Relaxed surfaces of Co7Ir3 (Amm2)

Miller indices refer to the conventional cell with roughly a = 3.6 Å, b = 3.6 Å, c = 18.1 Å. A slab's termination, or an adsorbate's site, needn't be the most stable one. Unless it was free, the lattice is the bulk crystal's, which may come from another functional.

A (115) slab (35 Co and 15 Ir atoms, net moment 64 μB), relaxed in RPBE with the first 10 atoms held:
50
Lattice="5.1884 0 0 -1.2947 11.2181 0 0 0 22.889" pbc="T T F"
Ir 1.295 0.594 11.401
Co 3.889 0.583 11.393
Co -0.002 2.893 11.44
Ir 2.592 2.901 11.446
Co 1.297 9.573 11.404
Co 3.891 9.573 11.404
Ir 1.296 5.2 11.485
Co 3.89 5.215 11.496
Co -0.001 7.446 11.487
Co 2.593 7.435 11.479
Co 0.005 1.351 7.245
Ir 1.292 3.609 7.211
Co 3.877 3.617 7.211
Co -0.014 5.914 7.227
Ir 2.583 5.891 7.219
Co 2.569 1.347 7.258
Ir 1.29 8.186 7.265
Co 3.904 8.205 7.296
Co -0.012 10.402 7.307
Co 2.595 10.398 7.303
Co 1.297 2.068 9.259
Ir 3.893 2.086 9.284
Ir -0.01 4.4 9.331
Co 2.59 4.391 9.308
Co 1.295 6.719 9.349
Co 0.001 8.926 9.339
Co 2.586 8.94 9.339
Co 1.289 11.066 9.269
Co 3.897 11.069 9.269
Ir 3.891 6.698 9.368
Co 3.893 8.077 13.544
Co 0.003 10.298 13.539
Ir 2.598 10.312 13.519
Ir -0.009 1.402 13.554
Co 2.592 1.395 13.579
Co 1.299 3.729 13.631
Ir 3.893 3.704 13.607
Co 0.008 5.938 13.615
Co 2.593 5.954 13.616
Co 1.295 8.083 13.552
Co 2.578 4.439 15.628
Co 0.018 4.452 15.646
Co 1.309 6.616 15.58
Co 3.885 6.609 15.581
Ir 0.002 8.827 15.617
Co 2.613 8.807 15.593
Ir 1.291 2.185 15.677
Co 3.88 2.178 15.679
Ir 1.291 11.126 15.673
Co 3.883 11.1 15.655

A (115) slab with N added as an adsorbate (70 Co, 30 Ir and 1 N atoms, net moment 125.5 μB), relaxed in RPBE with the first 60 atoms held:
101
Lattice="10.3768 0 0 -1.2947 11.2181 0 0 0 22.889" pbc="T T F"
Co 2.569 1.347 6.008
Co 7.758 1.347 6.008
Co 0.005 1.351 5.995
Co 5.193 1.351 5.995
Ir 1.292 3.609 5.961
Co 3.877 3.617 5.961
Ir 6.48 3.609 5.961
Co 9.066 3.617 5.961
Co -0.014 5.914 5.977
Ir 2.583 5.891 5.969
Co 5.175 5.914 5.977
Ir 7.772 5.891 5.969
Ir 1.29 8.186 6.015
Co 3.904 8.205 6.046
Ir 6.478 8.186 6.015
Co 9.093 8.205 6.046
Co -0.012 10.402 6.057
Co 2.595 10.398 6.053
Co 5.177 10.402 6.057
Co 7.784 10.398 6.053
Co 1.297 2.068 8.009
Ir 3.893 2.086 8.034
Co 6.485 2.068 8.009
Ir 9.082 2.086 8.034
Co 1.289 11.066 8.019
Co 3.897 11.069 8.019
Co 6.477 11.066 8.019
Co 9.085 11.069 8.019
Ir -0.01 4.4 8.081
Co 2.59 4.391 8.058
Ir 5.178 4.4 8.081
Co 7.778 4.391 8.058
Co 1.295 6.719 8.099
Ir 3.891 6.698 8.118
Co 6.483 6.719 8.099
Ir 9.08 6.698 8.118
Co 0.001 8.926 8.089
Co 2.586 8.94 8.089
Co 5.189 8.926 8.089
Co 7.775 8.94 8.089
Co 3.889 0.583 10.143
Co 9.077 0.583 10.143
Ir 1.295 0.594 10.151
Ir 6.483 0.594 10.151
Co -0.002 2.893 10.19
Ir 2.592 2.901 10.196
Co 5.187 2.893 10.19
Ir 7.781 2.901 10.196
Ir 1.296 5.2 10.235
Co 3.89 5.215 10.246
Ir 6.484 5.2 10.235
Co 9.078 5.215 10.246
Co -0.001 7.446 10.237
Co 2.593 7.435 10.229
Co 5.187 7.446 10.237
Co 7.782 7.435 10.229
Co 1.297 9.573 10.154
Co 3.891 9.573 10.154
Co 6.485 9.573 10.154
Co 9.079 9.573 10.154
Ir -0.006 1.403 12.306
Co 2.594 1.384 12.314
Ir 5.177 1.406 12.301
Co 7.782 1.392 12.326
Ir 9.078 3.703 12.348
Co 2.598 5.963 12.327
Co 1.296 8.08 12.308
Co 3.895 8.074 12.299
Co 6.485 8.08 12.291
Co 9.082 8.076 12.285
Co 0.003 10.294 12.284
Ir 2.6 10.313 12.262
Co 5.191 10.3 12.286
Ir 7.789 10.313 12.267
Co 1.297 3.733 12.377
Ir 3.884 3.713 12.373
Co 6.485 3.726 12.374
Co 0.011 5.939 12.366
Co 5.194 5.939 12.362
Co 7.783 5.957 12.357
Co 6.5 6.612 14.321
Co 9.072 6.604 14.322
Co 7.804 8.801 14.333
Co 2.616 8.867 14.34
Ir 1.304 2.188 14.418
Co 3.884 2.157 14.423
Ir 6.491 2.17 14.421
Co 9.073 2.173 14.425
Co -0.034 4.42 14.385
Co 2.588 4.371 14.438
Co 5.262 4.423 14.387
Co 7.767 4.438 14.371
Co 1.276 6.634 14.401
Co 3.926 6.63 14.402
Ir -0.004 8.825 14.364
Ir 5.198 8.825 14.36
Ir 1.285 11.122 14.411
Co 3.894 11.095 14.401
Ir 6.489 11.119 14.421
Co 9.069 11.097 14.402
N 2.599 5.879 15.313

A (115) slab with N added as an adsorbate (70 Co, 30 Ir and 1 N atoms, net moment 123.5 μB), relaxed in RPBE with the first 60 atoms held:
101
Lattice="10.3768 0 0 -1.2947 11.2181 0 0 0 22.889" pbc="T T F"
Ir 1.291 2.185 5.962
Co 3.88 2.178 5.96
Ir 6.479 2.185 5.962
Co 9.069 2.178 5.96
Co 2.578 4.439 6.011
Co 7.766 4.439 6.011
Co 0.018 4.452 5.993
Co 5.206 4.452 5.993
Ir 0.002 8.827 6.021
Co 2.613 8.807 6.046
Ir 5.191 8.827 6.021
Co 7.802 8.807 6.046
Ir 1.291 11.126 5.966
Co 3.883 11.1 5.984
Ir 6.479 11.126 5.966
Co 9.071 11.1 5.984
Co 1.309 6.616 6.059
Co 3.885 6.609 6.058
Co 6.498 6.616 6.059
Co 9.074 6.609 6.058
Co 1.299 3.729 8.008
Ir 3.893 3.704 8.032
Co 6.487 3.729 8.008
Ir 9.082 3.704 8.032
Co 0.008 5.938 8.024
Co 5.196 5.938 8.024
Co 2.593 5.954 8.023
Co 7.781 5.954 8.023
Ir -0.009 1.402 8.085
Co 2.592 1.395 8.06
Ir 5.179 1.402 8.085
Co 7.78 1.395 8.06
Co 1.295 8.083 8.087
Co 3.893 8.077 8.095
Co 6.484 8.083 8.087
Co 9.082 8.077 8.095
Co 0.003 10.298 8.1
Ir 2.598 10.312 8.119
Co 5.192 10.298 8.1
Ir 7.786 10.312 8.119
Co 3.89 5.215 10.143
Co 9.078 5.215 10.143
Ir 1.295 0.594 10.238
Co 3.889 0.583 10.246
Ir 6.483 0.594 10.238
Co 9.077 0.583 10.246
Co -0.002 2.893 10.198
Ir 2.592 2.901 10.193
Co 5.187 2.893 10.198
Ir 7.781 2.901 10.193
Ir 1.296 5.2 10.154
Ir 6.484 5.2 10.154
Co -0.001 7.446 10.152
Co 2.593 7.435 10.16
Co 5.187 7.446 10.152
Co 7.782 7.435 10.16
Co 1.297 9.573 10.235
Co 3.891 9.573 10.234
Co 6.485 9.573 10.235
Co 9.079 9.573 10.234
Ir 3.895 2.087 12.344
Ir -0.013 4.401 12.304
Co 2.59 4.395 12.327
Ir 5.177 4.404 12.306
Co 7.778 4.385 12.326
Co 1.291 6.723 12.288
Ir 3.888 6.699 12.267
Co 6.48 6.728 12.285
Ir 9.076 6.694 12.265
Co -0.002 8.929 12.306
Co 2.585 8.939 12.294
Co 5.185 8.929 12.291
Co 7.774 8.941 12.303
Co 9.078 11.057 12.328
Co 1.292 2.063 12.378
Co 6.489 2.065 12.386
Ir 9.082 2.075 12.364
Co 1.284 11.066 12.372
Co 3.893 11.067 12.357
Co 6.484 11.064 12.373
Co 9.093 8.145 14.339
Co 3.902 8.213 14.335
Co 2.593 10.4 14.325
Co 5.174 10.409 14.323
Co 5.186 1.349 14.389
Co -0.003 1.429 14.45
Co 2.629 1.386 14.367
Co 7.702 1.373 14.375
Ir 1.299 3.612 14.42
Co 3.878 3.628 14.422
Ir 6.468 3.619 14.425
Co 9.059 3.635 14.423
Co -0.008 5.912 14.406
Ir 2.588 5.898 14.417
Co 5.168 5.91 14.405
Ir 7.762 5.895 14.411
Ir 1.29 8.185 14.376
Ir 6.47 8.19 14.368
Co 0.021 10.391 14.399
Co 7.753 10.371 14.416
N 9.071 11.126 15.327

A (115) slab with N added as an adsorbate (70 Co, 30 Ir and 1 N atoms, net moment 123.8 μB), relaxed in RPBE with the first 60 atoms held:
101
Lattice="10.3768 0 0 -1.2947 11.2181 0 0 0 22.889" pbc="T T F"
Co 2.569 1.347 6.008
Co 7.758 1.347 6.008
Co 0.005 1.351 5.995
Co 5.193 1.351 5.995
Ir 1.292 3.609 5.961
Co 3.877 3.617 5.961
Ir 6.48 3.609 5.961
Co 9.066 3.617 5.961
Co -0.014 5.914 5.977
Ir 2.583 5.891 5.969
Co 5.175 5.914 5.977
Ir 7.772 5.891 5.969
Ir 1.29 8.186 6.015
Co 3.904 8.205 6.046
Ir 6.478 8.186 6.015
Co 9.093 8.205 6.046
Co -0.012 10.402 6.057
Co 2.595 10.398 6.053
Co 5.177 10.402 6.057
Co 7.784 10.398 6.053
Co 1.297 2.068 8.009
Ir 3.893 2.086 8.034
Co 6.485 2.068 8.009
Ir 9.082 2.086 8.034
Co 1.289 11.066 8.019
Co 3.897 11.069 8.019
Co 6.477 11.066 8.019
Co 9.085 11.069 8.019
Ir -0.01 4.4 8.081
Co 2.59 4.391 8.058
Ir 5.178 4.4 8.081
Co 7.778 4.391 8.058
Co 1.295 6.719 8.099
Ir 3.891 6.698 8.118
Co 6.483 6.719 8.099
Ir 9.08 6.698 8.118
Co 0.001 8.926 8.089
Co 2.586 8.94 8.089
Co 5.189 8.926 8.089
Co 7.775 8.94 8.089
Co 3.889 0.583 10.143
Co 9.077 0.583 10.143
Ir 1.295 0.594 10.151
Ir 6.483 0.594 10.151
Co -0.002 2.893 10.19
Ir 2.592 2.901 10.196
Co 5.187 2.893 10.19
Ir 7.781 2.901 10.196
Ir 1.296 5.2 10.235
Co 3.89 5.215 10.246
Ir 6.484 5.2 10.235
Co 9.078 5.215 10.246
Co -0.001 7.446 10.237
Co 2.593 7.435 10.229
Co 5.187 7.446 10.237
Co 7.782 7.435 10.229
Co 1.297 9.573 10.154
Co 3.891 9.573 10.154
Co 6.485 9.573 10.154
Co 9.079 9.573 10.154
Ir -0.008 1.401 12.306
Co 2.59 1.391 12.318
Ir 5.181 1.398 12.304
Co 7.78 1.396 12.329
Ir 3.892 3.697 12.348
Co 0.008 5.937 12.345
Co 7.781 5.955 12.348
Co 1.29 8.083 12.291
Co 3.894 8.092 12.261
Co 6.484 8.085 12.285
Co 9.078 8.077 12.291
Co 0 10.293 12.283
Ir 2.596 10.31 12.265
Co 5.191 10.294 12.286
Ir 7.785 10.315 12.266
Co 1.308 3.731 12.385
Co 6.485 3.718 12.364
Ir 9.083 3.707 12.357
Co 5.192 5.946 12.367
Co 2.596 5.961 12.37
Co 1.278 6.617 14.318
Co 6.538 6.615 14.314
Co 9.074 6.603 14.312
Co 2.609 8.802 14.329
Co 7.799 8.806 14.337
Co 3.881 2.117 14.42
Ir 1.298 2.19 14.415
Ir 6.478 2.183 14.419
Co 9.071 2.177 14.423
Co 0.023 4.449 14.39
Co 7.769 4.427 14.364
Co 3.876 6.626 14.43
Ir -0.007 8.824 14.361
Ir 5.192 8.811 14.354
Ir 1.286 11.116 14.413
Co 3.888 11.084 14.398
Ir 6.481 11.118 14.418
Co 9.068 11.1 14.4
Co 2.583 4.413 14.487
Co 5.226 4.446 14.489
N 3.893 5.16 15.433

A (115) slab with O added as an adsorbate (70 Co, 30 Ir and 1 O atoms, net moment 125.6 μB), relaxed in RPBE with the first 60 atoms held:
101
Lattice="10.3768 0 0 -1.2947 11.2181 0 0 0 22.889" pbc="T T F"
Co 2.569 1.347 6.008
Co 7.758 1.347 6.008
Co 0.005 1.351 5.995
Co 5.193 1.351 5.995
Ir 1.292 3.609 5.961
Co 3.877 3.617 5.961
Ir 6.48 3.609 5.961
Co 9.066 3.617 5.961
Co -0.014 5.914 5.977
Ir 2.583 5.891 5.969
Co 5.175 5.914 5.977
Ir 7.772 5.891 5.969
Ir 1.29 8.186 6.015
Co 3.904 8.205 6.046
Ir 6.478 8.186 6.015
Co 9.093 8.205 6.046
Co -0.012 10.402 6.057
Co 2.595 10.398 6.053
Co 5.177 10.402 6.057
Co 7.784 10.398 6.053
Co 1.297 2.068 8.009
Ir 3.893 2.086 8.034
Co 6.485 2.068 8.009
Ir 9.082 2.086 8.034
Co 1.289 11.066 8.019
Co 3.897 11.069 8.019
Co 6.477 11.066 8.019
Co 9.085 11.069 8.019
Ir -0.01 4.4 8.081
Co 2.59 4.391 8.058
Ir 5.178 4.4 8.081
Co 7.778 4.391 8.058
Co 1.295 6.719 8.099
Ir 3.891 6.698 8.118
Co 6.483 6.719 8.099
Ir 9.08 6.698 8.118
Co 0.001 8.926 8.089
Co 2.586 8.94 8.089
Co 5.189 8.926 8.089
Co 7.775 8.94 8.089
Co 3.889 0.583 10.143
Co 9.077 0.583 10.143
Ir 1.295 0.594 10.151
Ir 6.483 0.594 10.151
Co -0.002 2.893 10.19
Ir 2.592 2.901 10.196
Co 5.187 2.893 10.19
Ir 7.781 2.901 10.196
Ir 1.296 5.2 10.235
Co 3.89 5.215 10.246
Ir 6.484 5.2 10.235
Co 9.078 5.215 10.246
Co -0.001 7.446 10.237
Co 2.593 7.435 10.229
Co 5.187 7.446 10.237
Co 7.782 7.435 10.229
Co 1.297 9.573 10.154
Co 3.891 9.573 10.154
Co 6.485 9.573 10.154
Co 9.079 9.573 10.154
Ir -0.007 1.399 12.301
Co 2.594 1.387 12.314
Ir 5.179 1.401 12.303
Co 7.783 1.393 12.323
Ir 9.083 3.705 12.348
Co 1.299 8.073 12.316
Co 3.892 8.072 12.302
Co 6.487 8.08 12.291
Co 9.08 8.074 12.283
Co 0.006 10.291 12.277
Ir 2.6 10.312 12.265
Co 5.191 10.293 12.283
Ir 7.789 10.313 12.266
Co 1.309 3.742 12.397
Ir 3.884 3.707 12.364
Co 6.486 3.724 12.371
Co 0.021 5.94 12.374
Co 5.184 5.942 12.37
Co 2.594 5.959 12.369
Co 7.782 5.955 12.356
Co 6.505 6.614 14.316
Co 9.069 6.61 14.319
Co 7.803 8.805 14.338
Co 2.617 8.867 14.334
Ir 1.296 2.175 14.413
Co 3.886 2.152 14.423
Ir 6.492 2.175 14.421
Co 9.072 2.17 14.422
Co -0.034 4.422 14.384
Co 5.261 4.42 14.378
Co 7.779 4.433 14.365
Co 1.266 6.643 14.429
Co 3.922 6.631 14.419
Ir -0.012 8.835 14.356
Ir 5.205 8.828 14.358
Ir 1.287 11.121 14.418
Co 3.894 11.099 14.404
Ir 6.487 11.12 14.422
Co 9.067 11.108 14.402
Co 2.594 4.369 14.452
O 2.598 5.884 15.52

A (115) slab with O added as an adsorbate (70 Co, 30 Ir and 1 O atoms, net moment 125.6 μB), relaxed in RPBE with the first 60 atoms held:
101
Lattice="10.3768 0 0 -1.2947 11.2181 0 0 0 22.889" pbc="T T F"
Ir 1.291 2.185 5.962
Co 3.88 2.178 5.96
Ir 6.479 2.185 5.962
Co 9.069 2.178 5.96
Co 2.578 4.439 6.011
Co 7.766 4.439 6.011
Co 0.018 4.452 5.993
Co 5.206 4.452 5.993
Ir 0.002 8.827 6.021
Co 2.613 8.807 6.046
Ir 5.191 8.827 6.021
Co 7.802 8.807 6.046
Ir 1.291 11.126 5.966
Co 3.883 11.1 5.984
Ir 6.479 11.126 5.966
Co 9.071 11.1 5.984
Co 1.309 6.616 6.059
Co 3.885 6.609 6.058
Co 6.498 6.616 6.059
Co 9.074 6.609 6.058
Co 1.299 3.729 8.008
Ir 3.893 3.704 8.032
Co 6.487 3.729 8.008
Ir 9.082 3.704 8.032
Co 0.008 5.938 8.024
Co 5.196 5.938 8.024
Co 2.593 5.954 8.023
Co 7.781 5.954 8.023
Ir -0.009 1.402 8.085
Co 2.592 1.395 8.06
Ir 5.179 1.402 8.085
Co 7.78 1.395 8.06
Co 1.295 8.083 8.087
Co 3.893 8.077 8.095
Co 6.484 8.083 8.087
Co 9.082 8.077 8.095
Co 0.003 10.298 8.1
Ir 2.598 10.312 8.119
Co 5.192 10.298 8.1
Ir 7.786 10.312 8.119
Co 3.89 5.215 10.143
Co 9.078 5.215 10.143
Ir 1.295 0.594 10.238
Co 3.889 0.583 10.246
Ir 6.483 0.594 10.238
Co 9.077 0.583 10.246
Co -0.002 2.893 10.198
Ir 2.592 2.901 10.193
Co 5.187 2.893 10.198
Ir 7.781 2.901 10.193
Ir 1.296 5.2 10.154
Ir 6.484 5.2 10.154
Co -0.001 7.446 10.152
Co 2.593 7.435 10.16
Co 5.187 7.446 10.152
Co 7.782 7.435 10.16
Co 1.297 9.573 10.235
Co 3.891 9.573 10.234
Co 6.485 9.573 10.235
Co 9.079 9.573 10.234
Ir 3.894 2.086 12.345
Ir -0.013 4.406 12.3
Co 2.592 4.393 12.323
Ir 5.178 4.403 12.305
Co 7.777 4.39 12.323
Co 1.294 6.725 12.282
Ir 3.889 6.698 12.268
Co 6.483 6.729 12.277
Ir 9.078 6.699 12.266
Co -0.003 8.933 12.31
Co 2.588 8.942 12.291
Co 5.186 8.93 12.288
Co 7.778 8.949 12.308
Co 1.289 2.062 12.383
Co 6.491 2.066 12.384
Ir 9.092 2.089 12.367
Co 1.277 11.063 12.383
Co 3.896 11.071 12.356
Co 6.491 11.062 12.378
Co 9.08 11.063 12.367
Co 9.094 8.145 14.334
Co 3.906 8.21 14.338
Co 2.6 10.396 14.324
Co 5.172 10.404 14.32
Co 5.188 1.347 14.389
Co 2.63 1.383 14.363
Co 7.702 1.374 14.368
Ir 1.293 3.622 14.411
Co 3.879 3.628 14.422
Ir 6.47 3.619 14.424
Co 9.063 3.639 14.424
Co -0.008 5.911 14.407
Ir 2.59 5.893 14.419
Co 5.169 5.909 14.407
Ir 7.761 5.893 14.413
Ir 1.302 8.178 14.364
Ir 6.468 8.182 14.359
Co 0.029 10.378 14.42
Co 7.744 10.367 14.439
Co -0.002 1.424 14.471
O 9.076 11.11 15.523

A (115) slab with O added as an adsorbate (70 Co, 30 Ir and 1 O atoms, net moment 125.4 μB), relaxed in RPBE with the first 60 atoms held:
101
Lattice="10.3768 0 0 -1.2947 11.2181 0 0 0 22.889" pbc="T T F"
Co 2.569 1.347 6.008
Co 7.758 1.347 6.008
Co 0.005 1.351 5.995
Co 5.193 1.351 5.995
Ir 1.292 3.609 5.961
Co 3.877 3.617 5.961
Ir 6.48 3.609 5.961
Co 9.066 3.617 5.961
Co -0.014 5.914 5.977
Ir 2.583 5.891 5.969
Co 5.175 5.914 5.977
Ir 7.772 5.891 5.969
Ir 1.29 8.186 6.015
Co 3.904 8.205 6.046
Ir 6.478 8.186 6.015
Co 9.093 8.205 6.046
Co -0.012 10.402 6.057
Co 2.595 10.398 6.053
Co 5.177 10.402 6.057
Co 7.784 10.398 6.053
Co 1.297 2.068 8.009
Ir 3.893 2.086 8.034
Co 6.485 2.068 8.009
Ir 9.082 2.086 8.034
Co 1.289 11.066 8.019
Co 3.897 11.069 8.019
Co 6.477 11.066 8.019
Co 9.085 11.069 8.019
Ir -0.01 4.4 8.081
Co 2.59 4.391 8.058
Ir 5.178 4.4 8.081
Co 7.778 4.391 8.058
Co 1.295 6.719 8.099
Ir 3.891 6.698 8.118
Co 6.483 6.719 8.099
Ir 9.08 6.698 8.118
Co 0.001 8.926 8.089
Co 2.586 8.94 8.089
Co 5.189 8.926 8.089
Co 7.775 8.94 8.089
Co 3.889 0.583 10.143
Co 9.077 0.583 10.143
Ir 1.295 0.594 10.151
Ir 6.483 0.594 10.151
Co -0.002 2.893 10.19
Ir 2.592 2.901 10.196
Co 5.187 2.893 10.19
Ir 7.781 2.901 10.196
Ir 1.296 5.2 10.235
Co 3.89 5.215 10.246
Ir 6.484 5.2 10.235
Co 9.078 5.215 10.246
Co -0.001 7.446 10.237
Co 2.593 7.435 10.229
Co 5.187 7.446 10.237
Co 7.782 7.435 10.229
Co 1.297 9.573 10.154
Co 3.891 9.573 10.154
Co 6.485 9.573 10.154
Co 9.079 9.573 10.154
Ir -0.008 1.399 12.303
Co 2.59 1.393 12.318
Ir 5.181 1.4 12.304
Co 7.782 1.391 12.324
Co 0.006 5.933 12.343
Co 7.783 5.951 12.346
Co 1.291 8.084 12.291
Co 3.892 8.084 12.273
Co 6.483 8.084 12.283
Co 9.079 8.075 12.291
Co 0 10.29 12.281
Ir 2.595 10.311 12.263
Co 5.19 10.294 12.282
Ir 7.785 10.314 12.264
Co 1.311 3.736 12.395
Ir 3.887 3.702 12.361
Co 6.479 3.722 12.374
Ir 9.081 3.703 12.352
Co 5.187 5.942 12.381
Co 2.601 5.959 12.384
Co 1.263 6.619 14.31
Co 6.546 6.624 14.304
Co 9.073 6.6 14.316
Co 2.611 8.803 14.329
Ir 5.195 8.822 14.348
Co 7.801 8.807 14.339
Co 3.88 2.104 14.412
Ir 1.292 2.177 14.413
Ir 6.486 2.174 14.416
Co 9.07 2.176 14.422
Co 0.011 4.446 14.389
Co 7.771 4.427 14.361
Co 3.883 6.636 14.427
Ir -0.008 8.825 14.364
Ir 1.285 11.109 14.415
Co 3.886 11.083 14.401
Ir 6.482 11.115 14.42
Co 9.067 11.098 14.4
Co 2.548 4.406 14.489
Co 5.241 4.43 14.49
O 3.88 5.157 15.562

A (115) slab with O added as an adsorbate (70 Co, 30 Ir and 1 O atoms, net moment 125.3 μB), relaxed in RPBE with the first 60 atoms held:
101
Lattice="10.3768 0 0 -1.2947 11.2181 0 0 0 22.889" pbc="T T F"
Ir 1.291 2.185 5.962
Co 3.88 2.178 5.96
Ir 6.479 2.185 5.962
Co 9.069 2.178 5.96
Co 2.578 4.439 6.011
Co 7.766 4.439 6.011
Co 0.018 4.452 5.993
Co 5.206 4.452 5.993
Ir 0.002 8.827 6.021
Co 2.613 8.807 6.046
Ir 5.191 8.827 6.021
Co 7.802 8.807 6.046
Ir 1.291 11.126 5.966
Co 3.883 11.1 5.984
Ir 6.479 11.126 5.966
Co 9.071 11.1 5.984
Co 1.309 6.616 6.059
Co 3.885 6.609 6.058
Co 6.498 6.616 6.059
Co 9.074 6.609 6.058
Co 1.299 3.729 8.008
Ir 3.893 3.704 8.032
Co 6.487 3.729 8.008
Ir 9.082 3.704 8.032
Co 0.008 5.938 8.024
Co 5.196 5.938 8.024
Co 2.593 5.954 8.023
Co 7.781 5.954 8.023
Ir -0.009 1.402 8.085
Co 2.592 1.395 8.06
Ir 5.179 1.402 8.085
Co 7.78 1.395 8.06
Co 1.295 8.083 8.087
Co 3.893 8.077 8.095
Co 6.484 8.083 8.087
Co 9.082 8.077 8.095
Co 0.003 10.298 8.1
Ir 2.598 10.312 8.119
Co 5.192 10.298 8.1
Ir 7.786 10.312 8.119
Co 3.89 5.215 10.143
Co 9.078 5.215 10.143
Ir 1.295 0.594 10.238
Co 3.889 0.583 10.246
Ir 6.483 0.594 10.238
Co 9.077 0.583 10.246
Co -0.002 2.893 10.198
Ir 2.592 2.901 10.193
Co 5.187 2.893 10.198
Ir 7.781 2.901 10.193
Ir 1.296 5.2 10.154
Ir 6.484 5.2 10.154
Co -0.001 7.446 10.152
Co 2.593 7.435 10.16
Co 5.187 7.446 10.152
Co 7.782 7.435 10.16
Co 1.297 9.573 10.235
Co 3.891 9.573 10.234
Co 6.485 9.573 10.235
Co 9.079 9.573 10.234
Ir -0.008 4.402 12.304
Co 2.59 4.388 12.324
Ir 5.18 4.404 12.307
Co 7.782 4.395 12.327
Co 1.293 6.729 12.277
Ir 3.891 6.7 12.265
Co 6.485 6.72 12.285
Ir 9.078 6.697 12.267
Co -0.001 8.925 12.28
Co 2.587 8.937 12.278
Co 5.19 8.922 12.283
Co 7.777 8.941 12.297
Co 9.082 11.075 12.347
Co 1.312 2.062 12.4
Ir 3.891 2.091 12.359
Co 6.48 2.075 12.372
Ir 9.082 2.088 12.35
Co 1.298 11.064 12.391
Co 3.887 11.062 12.382
Co 6.478 11.068 12.352
Co 3.904 8.211 14.33
Co 9.093 8.206 14.338
Co -0.064 10.396 14.306
Co 5.219 10.399 14.307
Co 7.781 10.404 14.321
Co 0 1.357 14.388
Co 7.77 1.361 14.365
Ir 1.289 3.622 14.418
Ir 6.488 3.616 14.414
Co 9.068 3.621 14.421
Co 3.877 3.69 14.413
Co -0.017 5.916 14.401
Ir 2.577 5.909 14.415
Co 5.178 5.923 14.408
Ir 7.774 5.9 14.421
Ir 1.286 8.192 14.352
Ir 6.482 8.186 14.367
Co 2.585 10.375 14.442
Co 2.534 1.376 14.49
Co 5.233 1.371 14.485
O 3.899 0.65 15.562

A (115) slab with O added as an adsorbate (70 Co, 30 Ir and 1 O atoms, net moment 125.4 μB), relaxed in RPBE with the first 60 atoms held:
101
Lattice="10.3768 0 0 -1.2947 11.2181 0 0 0 22.889" pbc="T T F"
Co 2.569 1.347 6.008
Co 7.758 1.347 6.008
Co 0.005 1.351 5.995
Co 5.193 1.351 5.995
Ir 1.292 3.609 5.961
Co 3.877 3.617 5.961
Ir 6.48 3.609 5.961
Co 9.066 3.617 5.961
Co -0.014 5.914 5.977
Ir 2.583 5.891 5.969
Co 5.175 5.914 5.977
Ir 7.772 5.891 5.969
Ir 1.29 8.186 6.015
Co 3.904 8.205 6.046
Ir 6.478 8.186 6.015
Co 9.093 8.205 6.046
Co -0.012 10.402 6.057
Co 2.595 10.398 6.053
Co 5.177 10.402 6.057
Co 7.784 10.398 6.053
Co 1.297 2.068 8.009
Ir 3.893 2.086 8.034
Co 6.485 2.068 8.009
Ir 9.082 2.086 8.034
Co 1.289 11.066 8.019
Co 3.897 11.069 8.019
Co 6.477 11.066 8.019
Co 9.085 11.069 8.019
Ir -0.01 4.4 8.081
Co 2.59 4.391 8.058
Ir 5.178 4.4 8.081
Co 7.778 4.391 8.058
Co 1.295 6.719 8.099
Ir 3.891 6.698 8.118
Co 6.483 6.719 8.099
Ir 9.08 6.698 8.118
Co 0.001 8.926 8.089
Co 2.586 8.94 8.089
Co 5.189 8.926 8.089
Co 7.775 8.94 8.089
Co 3.889 0.583 10.143
Co 9.077 0.583 10.143
Ir 1.295 0.594 10.151
Ir 6.483 0.594 10.151
Co -0.002 2.893 10.19
Ir 2.592 2.901 10.196
Co 5.187 2.893 10.19
Ir 7.781 2.901 10.196
Ir 1.296 5.2 10.235
Co 3.89 5.215 10.246
Ir 6.484 5.2 10.235
Co 9.078 5.215 10.246
Co -0.001 7.446 10.237
Co 2.593 7.435 10.229
Co 5.187 7.446 10.237
Co 7.782 7.435 10.229
Co 1.297 9.573 10.154
Co 3.891 9.573 10.154
Co 6.485 9.573 10.154
Co 9.079 9.573 10.154
Ir -0.017 1.401 12.33
Co 2.591 1.391 12.319
Ir 5.179 1.395 12.294
Co 7.785 1.404 12.33
Ir 9.084 3.708 12.32
Co 1.299 8.078 12.297
Co 3.896 8.074 12.293
Co 6.485 8.076 12.301
Co 9.083 8.079 12.291
Co 0.001 10.295 12.285
Ir 2.599 10.308 12.262
Co 5.195 10.29 12.283
Ir 7.788 10.311 12.263
Co 1.292 3.725 12.386
Ir 3.896 3.706 12.351
Co 6.506 3.733 12.406
Co 0.007 5.93 12.372
Co 5.198 5.935 12.354
Co 7.788 5.945 12.373
Co 2.595 5.953 12.358
Co 1.319 6.611 14.317
Co 3.887 6.604 14.324
Co 6.49 6.616 14.32
Co 9.071 6.661 14.318
Co 2.619 8.799 14.34
Co 7.8 8.818 14.34
Ir 1.348 2.154 14.418
Co 3.889 2.175 14.418
Ir 6.437 2.152 14.412
Co 2.588 4.43 14.365
Co 5.206 4.451 14.39
Co 7.74 4.455 14.441
Ir 0.015 8.828 14.363
Ir 5.191 8.826 14.367
Ir 1.305 11.11 14.419
Co 3.884 11.092 14.398
Ir 6.485 11.12 14.414
Co 9.074 11.089 14.408
Co 9.086 2.155 14.508
Co 0.043 4.467 14.458
O 9.079 3.749 15.547
